Relaxed structures: P63/mmc Mg(0001) on Pm-3m RbCaF3(100)

12 cells of Mg(0001) on 5 of RbCaF3(100), with [11-20] along [011]; the film is strained by −0.1% and −3.9% in the plane and +1.0% along its normal. The learned potential PET-MAD placed the film on the substrate, for up to three pairs of terminations. DFT then relaxed up to 6 Å on each side of the interface, with the rest of the substrate held and the rest of the film rigid, and the same atoms of each slab alone.

The interface (Ca25F75Mg60Rb25), relaxed in r2SCAN+rVV10:
185
Lattice="4.4376 4.4376 0 -13.313 8.8753 0 0 0 48" pbc="T T F"
F -2.221 2.223 7.185
F 2.217 2.223 7.185
F -6.658 6.66 7.185
F -2.221 6.66 7.185
F -6.658 11.098 7.185
Rb -4.439 4.436 7.404
Rb -0.002 4.436 7.404
Rb 4.436 4.436 7.404
Rb -8.877 8.874 7.404
Rb -4.439 8.874 7.404
Ca -2.224 2.217 9.388
F -0.004 2.214 9.421
Ca 2.214 2.217 9.388
F -2.224 4.437 9.425
F 2.213 4.437 9.425
F -8.879 6.652 9.421
Ca -6.662 6.655 9.388
F -4.442 6.652 9.421
Ca -2.224 6.655 9.388
F -0.004 6.652 9.421
F -11.1 8.875 9.425
F -6.662 8.875 9.425
F -2.224 8.875 9.425
F -8.879 11.09 9.421
Ca -6.662 11.092 9.388
F -2.218 2.222 11.62
F 2.219 2.222 11.62
F -6.656 6.659 11.62
F -2.218 6.659 11.62
F -6.656 11.097 11.62
Rb -4.444 4.434 11.651
Rb -0.006 4.434 11.651
Rb 4.432 4.434 11.651
Rb -8.881 8.871 11.651
Rb -4.444 8.871 11.651
Ca -2.219 2.219 13.836
F 0 2.219 13.836
Ca 2.219 2.219 13.836
F -6.657 4.438 13.836
F -2.219 4.438 13.836
F 2.219 4.438 13.836
F -8.875 6.656 13.836
Ca -6.656 6.656 13.836
F -4.438 6.657 13.836
Ca -2.219 6.657 13.836
F 0 6.657 13.836
F -11.094 8.875 13.836
F -6.657 8.875 13.836
F -8.875 11.094 13.836
Ca -6.657 11.094 13.836
Rb 0 0 16.054
F -2.219 2.219 16.054
F 2.219 2.219 16.054
Rb -4.438 4.438 16.054
Rb 0 4.438 16.054
F -6.656 6.656 16.054
F -2.219 6.657 16.054
Rb -8.875 8.875 16.054
Rb -4.438 8.875 16.054
F -6.657 11.094 16.054
Ca -2.219 2.219 18.273
F 0 2.219 18.273
Ca 2.219 2.219 18.273
F -6.657 4.438 18.273
F -2.219 4.438 18.273
F 2.219 4.438 18.273
F -8.875 6.656 18.273
Ca -6.656 6.656 18.273
F -4.438 6.657 18.273
Ca -2.219 6.657 18.273
F 0 6.657 18.273
F -11.094 8.875 18.273
F -6.657 8.875 18.273
F -8.875 11.094 18.273
Ca -6.657 11.094 18.273
Rb 0 0 20.492
F -2.219 2.219 20.492
F 2.219 2.219 20.492
Rb -4.438 4.438 20.492
Rb 0 4.438 20.492
F -6.656 6.656 20.492
F -2.219 6.657 20.492
Rb -8.875 8.875 20.492
Rb -4.438 8.875 20.492
F -6.657 11.094 20.492
Ca -2.219 2.219 22.711
F 0 2.219 22.711
Ca 2.219 2.219 22.711
F -6.657 4.438 22.711
F -2.219 4.438 22.711
F 2.219 4.438 22.711
F -8.875 6.656 22.711
Ca -6.656 6.656 22.711
F -4.438 6.657 22.711
Ca -2.219 6.657 22.711
F 0 6.657 22.711
F -11.094 8.875 22.711
F -6.657 8.875 22.711
F -8.875 11.094 22.711
Ca -6.657 11.094 22.711
Rb -4.529 4.532 24.836
Rb -0.067 4.503 24.764
Rb -8.793 8.794 24.828
Rb -8.819 13.26 24.771
F -2.526 2.529 24.913
F -6.656 6.659 24.881
F -10.8 10.797 24.908
F -2.037 6.473 24.981
Rb -4.441 8.878 24.952
F -6.852 11.289 24.974
F -0.014 2.233 26.419
F 2.206 4.451 26.417
F -6.628 4.425 26.77
F -4.425 6.628 26.773
F -8.905 6.702 26.759
F -6.703 8.906 26.759
Ca -2.127 2.126 27.011
Ca 2.103 2.336 26.997
Ca -6.665 6.665 27.079
Ca -2.268 6.706 27.181
Ca -6.627 11.064 27.171
F -2.073 4.364 27.642
F 0.074 6.511 27.642
F -11.27 8.976 27.619
F -8.976 11.269 27.619
Mg -11.463 9.203 29.635
Mg -9.203 11.464 29.635
Mg -1.926 4.172 29.66
Mg 0.267 6.365 29.661
Mg -1.144 1.144 30.383
Mg 1.132 3.308 30.374
Mg -7.825 5.593 30.416
Mg -5.591 7.827 30.416
Mg -8.53 8.531 30.372
Mg -4.851 4.852 30.478
Mg -2.601 7.041 30.633
Mg -6.348 10.787 30.586
Mg -0.412 4.852 32.616
Mg -2.624 2.626 32.707
Mg -10.027 10.032 32.672
Mg -7.813 12.256 32.805
Mg 0.343 1.887 33.033
Mg 2.554 4.098 33.034
Mg -6.27 6.274 33.033
Mg -4.058 8.498 33.032
Mg -3.323 5.528 33.108
Mg -9.237 7.047 33.063
Mg -1.088 7.762 33.11
Mg -7.043 9.241 33.064
Mg -1.29 1.294 35.605
Mg 0.929 3.513 35.605
Mg -2.029 4.253 35.605
Mg -4.988 4.992 35.605
Mg -7.946 5.732 35.605
Mg 0.19 6.471 35.605
Mg -2.769 7.211 35.605
Mg -5.727 7.95 35.605
Mg -8.686 8.69 35.605
Mg -11.644 9.43 35.605
Mg -6.467 10.909 35.605
Mg -9.425 11.649 35.605
Mg 0.398 1.827 38.222
Mg -2.56 2.566 38.222
Mg 2.617 4.045 38.222
Mg -0.342 4.785 38.222
Mg -3.3 5.525 38.222
Mg -6.258 6.264 38.222
Mg -9.217 7.004 38.222
Mg -1.081 7.744 38.222
Mg -4.04 8.483 38.222
Mg -6.998 9.223 38.222
Mg -9.957 9.962 38.222
Mg -7.738 12.181 38.222
Mg -1.285 1.292 40.861
Mg 0.934 3.511 40.861
Mg -2.025 4.25 40.861
Mg -4.983 4.99 40.861
Mg -7.942 5.729 40.861
Mg 0.194 6.469 40.861
Mg -2.764 7.209 40.861
Mg -5.723 7.948 40.861
Mg -8.681 8.688 40.861
Mg -11.64 9.428 40.861
Mg -6.462 10.907 40.861
Mg -9.421 11.646 40.861

The strained slab of P63/mmc Mg(0001) alone (Mg60), relaxed in r2SCAN+rVV10:
60
Lattice="4.4376 4.4376 0 -13.313 8.8753 0 0 0 24" pbc="T T F"
Mg 0.865 3.569 6.745
Mg -5.048 5.051 6.748
Mg -8.01 5.79 6.745
Mg -5.793 8.009 6.744
Mg -8.752 8.748 6.747
Mg -11.71 9.488 6.747
Mg -6.531 10.967 6.744
Mg -9.492 11.708 6.75
Mg -1.355 1.353 6.752
Mg -2.093 4.309 6.753
Mg 0.125 6.528 6.767
Mg -2.829 7.268 6.754
Mg 0.304 1.915 9.385
Mg -2.651 2.655 9.395
Mg 2.521 4.133 9.387
Mg -0.432 4.877 9.384
Mg -3.392 5.612 9.389
Mg -6.348 6.352 9.387
Mg -9.31 7.093 9.385
Mg -1.174 7.832 9.389
Mg -4.135 8.572 9.388
Mg -7.092 9.311 9.387
Mg -10.05 10.051 9.387
Mg -7.83 12.269 9.383
Mg -1.365 1.362 11.999
Mg 0.853 3.581 11.999
Mg -2.105 4.321 11.999
Mg -5.064 5.06 11.999
Mg -8.022 5.8 11.999
Mg 0.114 6.539 11.999
Mg -2.845 7.279 11.999
Mg -5.803 8.018 11.999
Mg -8.761 8.758 11.999
Mg -11.72 9.498 11.999
Mg -6.543 10.977 11.999
Mg -9.501 11.717 11.999
Mg 0.322 1.895 14.617
Mg -2.636 2.634 14.617
Mg 2.541 4.114 14.617
Mg -0.418 4.853 14.617
Mg -3.376 5.593 14.617
Mg -6.334 6.332 14.617
Mg -9.293 7.072 14.617
Mg -1.157 7.812 14.617
Mg -4.116 8.551 14.617
Mg -7.074 9.291 14.617
Mg -10.032 10.03 14.617
Mg -7.814 12.249 14.617
Mg -1.361 1.36 17.256
Mg 0.858 3.579 17.256
Mg -2.101 4.318 17.256
Mg -5.059 5.058 17.256
Mg -8.018 5.798 17.256
Mg 0.118 6.537 17.256
Mg -2.84 7.277 17.256
Mg -5.799 8.016 17.256
Mg -8.757 8.756 17.256
Mg -11.716 9.496 17.256
Mg -6.538 10.975 17.256
Mg -9.497 11.714 17.256

The interface (Ca25F75Mg60Rb25), relaxed in r2SCAN+rVV10:
185
Lattice="4.4376 4.4376 0 -13.313 8.8753 0 0 0 48" pbc="T T F"
Ca -2.222 2.218 7.286
F -0.003 2.216 7.281
Ca 2.216 2.218 7.286
F -2.227 4.437 7.276
F 2.211 4.437 7.276
F -8.879 6.654 7.281
Ca -6.66 6.655 7.286
F -4.441 6.654 7.281
Ca -2.222 6.655 7.286
F -0.003 6.654 7.281
F -11.102 8.875 7.276
F -6.664 8.875 7.276
F -2.227 8.875 7.276
F -8.879 11.091 7.281
Ca -6.66 11.093 7.286
F -2.218 2.219 9.444
F 2.22 2.219 9.444
Rb -4.441 4.438 9.423
Rb -0.003 4.438 9.423
Rb 4.434 4.438 9.423
F -6.655 6.656 9.444
F -2.218 6.656 9.444
Rb -8.879 8.875 9.423
Rb -4.441 8.875 9.423
F -6.655 11.094 9.444
Ca -2.219 2.219 11.666
F 0 2.219 11.666
Ca 2.219 2.219 11.666
F -6.657 4.438 11.666
F -2.219 4.438 11.666
F 2.219 4.438 11.666
F -8.875 6.656 11.666
Ca -6.656 6.656 11.666
F -4.438 6.657 11.666
Ca -2.219 6.657 11.666
F 0 6.657 11.666
F -11.094 8.875 11.666
F -6.657 8.875 11.666
F -8.875 11.094 11.666
Ca -6.657 11.094 11.666
Rb 0 0 13.885
F -2.219 2.219 13.885
F 2.219 2.219 13.885
Rb -4.438 4.438 13.885
Rb 0 4.438 13.885
F -6.656 6.656 13.885
F -2.219 6.657 13.885
Rb -8.875 8.875 13.885
Rb -4.438 8.875 13.885
F -6.657 11.094 13.885
Ca -2.219 2.219 16.104
F 0 2.219 16.104
Ca 2.219 2.219 16.104
F -6.657 4.438 16.104
F -2.219 4.438 16.104
F 2.219 4.438 16.104
F -8.875 6.656 16.104
Ca -6.656 6.656 16.104
F -4.438 6.657 16.104
Ca -2.219 6.657 16.104
F 0 6.657 16.104
F -11.094 8.875 16.104
F -6.657 8.875 16.104
F -8.875 11.094 16.104
Ca -6.657 11.094 16.104
Rb 0 0 18.323
F -2.219 2.219 18.323
F 2.219 2.219 18.323
Rb -4.438 4.438 18.323
Rb 0 4.438 18.323
F -6.656 6.656 18.323
F -2.219 6.657 18.323
Rb -8.875 8.875 18.323
Rb -4.438 8.875 18.323
F -6.657 11.094 18.323
Ca -2.219 2.219 20.541
F 0 2.219 20.541
Ca 2.219 2.219 20.541
F -6.657 4.438 20.541
F -2.219 4.438 20.541
F 2.219 4.438 20.541
F -8.875 6.656 20.541
Ca -6.656 6.656 20.541
F -4.438 6.657 20.541
Ca -2.219 6.657 20.541
F 0 6.657 20.541
F -11.094 8.875 20.541
F -6.657 8.875 20.541
F -8.875 11.094 20.541
Ca -6.657 11.094 20.541
F -2.299 2.144 22.72
Rb -4.457 4.425 22.689
Rb 0.01 4.448 22.677
F -2.167 6.74 22.738
Rb -8.867 8.888 22.738
Rb -4.43 8.885 22.735
F -11.013 11.149 22.74
Rb -8.89 13.293 22.69
F -6.753 6.696 22.797
F -6.624 11.003 22.8
F -0.025 2.197 24.681
F -2.243 4.42 24.686
F -4.433 6.661 24.715
F -11.098 8.885 24.722
Ca -2.221 2.223 24.909
F 2.173 4.43 24.886
Ca -2.244 6.62 24.948
F -0.013 6.622 24.884
Ca 2.173 2.198 24.952
F -2.236 8.86 24.974
F -8.899 11.081 24.981
F -8.853 6.69 25.145
Ca -6.615 6.666 25.054
F -6.629 8.904 25.142
Ca -6.656 11.141 25.061
Rb -0.002 4.448 26.749
Rb -4.398 4.281 26.759
Rb 4.27 4.483 26.759
Rb -4.335 8.849 26.971
Rb -8.904 8.974 26.98
F -2.03 2.421 27.143
F 1.732 2.134 27.17
F -2.315 6.202 27.17
F -6.043 6.504 27.254
F -6.828 11.707 27.264
Mg 1.398 2.027 29.27
Mg -1.861 2.599 29.26
Mg -2.418 5.871 29.27
Mg -5.717 6.392 29.327
Mg -11.386 7.603 29.343
Mg -4.643 3.578 30.286
Mg 3.517 4.237 30.281
Mg 0.4 4.865 30.255
Mg -8.533 7.04 30.367
Mg -3.258 8.559 30.364
Mg -6.258 9.224 30.353
Mg -9.256 10.019 30.371
Mg -0.101 3.131 32.734
Mg -3.832 6.788 32.735
Mg -3.01 3.902 32.817
Mg 2.122 5.419 32.798
Mg -0.872 6.132 32.761
Mg -12.62 9.104 32.807
Mg -7.49 10.599 32.82
Mg -10.472 11.346 32.822
Mg -6.01 4.635 32.87
Mg -6.763 7.572 32.866
Mg -9.715 8.343 32.892
Mg -4.547 9.778 32.922
Mg 1.181 1.883 35.461
Mg -1.777 2.623 35.461
Mg -4.736 3.362 35.461
Mg 3.4 4.102 35.461
Mg 0.441 4.842 35.461
Mg -2.517 5.581 35.461
Mg -5.475 6.321 35.461
Mg -8.434 7.061 35.461
Mg -11.392 7.8 35.461
Mg -3.257 8.54 35.461
Mg -6.215 9.279 35.461
Mg -9.174 10.019 35.461
Mg -0.09 3.156 38.078
Mg -3.048 3.895 38.078
Mg -6.007 4.635 38.078
Mg 2.129 5.374 38.078
Mg -0.83 6.114 38.078
Mg -3.788 6.854 38.078
Mg -6.746 7.593 38.078
Mg -9.705 8.333 38.078
Mg -12.663 9.072 38.078
Mg -4.527 9.812 38.078
Mg -7.486 10.552 38.078
Mg -10.444 11.291 38.078
Mg 1.185 1.881 40.718
Mg -1.773 2.621 40.718
Mg -4.731 3.36 40.718
Mg 3.404 4.1 40.718
Mg 0.446 4.84 40.718
Mg -2.513 5.579 40.718
Mg -5.471 6.319 40.718
Mg -8.43 7.058 40.718
Mg -11.388 7.798 40.718
Mg -3.252 8.538 40.718
Mg -6.211 9.277 40.718
Mg -9.169 10.017 40.718
